Relaxed crystal structures

Li2Mo3S4 (P1), relaxed in r2SCAN+rVV10:
{"group": "P1", "cell": {"a": 6.664, "b": 6.649, "c": 6.676, "alpha": 95.55, "beta": 94.8, "gamma": 94.09}, "sites": [["Li", "1a", 0, 0, 0], ["Li", "1a", 0.0166, 0.5691, 0.6578], ["Li", "1a", 0.4185, 0.5798, 0.0425], ["Li", "1a", 0.9252, 0.517, 0.1645], ["Mo", "1a", 0.2172, 0.0088, 0.5723], ["Mo", "1a", 0.3942, 0.1412, 0.2653], ["Mo", "1a", 0.4358, 0.3607, 0.6188], ["Mo", "1a", 0.5287, 0.8312, 0.4403], ["Mo", "1a", 0.5695, 0.0515, 0.7938], ["Mo", "1a", 0.7457, 0.1815, 0.4851], ["S", "1a", 0.1082, 0.3096, 0.4043], ["S", "1a", 0.1949, 0.8054, 0.238], ["S", "1a", 0.2688, 0.2251, 0.9026], ["S", "1a", 0.3597, 0.7277, 0.7371], ["S", "1a", 0.6065, 0.4656, 0.3219], ["S", "1a", 0.692, 0.9671, 0.1582], ["S", "1a", 0.7642, 0.3838, 0.8228], ["S", "1a", 0.8545, 0.8821, 0.6507]]}

Rb2MoS4 (Pnma), relaxed in r2SCAN+rVV10:
{"group": "Pnma", "cell": {"a": 9.619, "b": 6.964, "c": 12.34}, "sites": [["Rb", "4c", 0.0413, 0.25, 0.1654], ["Rb", "4c", 0.3404, 0.25, 0.8909], ["Mo", "4c", 0.2513, 0.25, 0.5733], ["S", "4c", 0.2128, 0.25, 0.3988], ["S", "4c", 0.4757, 0.25, 0.6084], ["S", "8d", 0.1544, 0.5032, 0.6446]]}
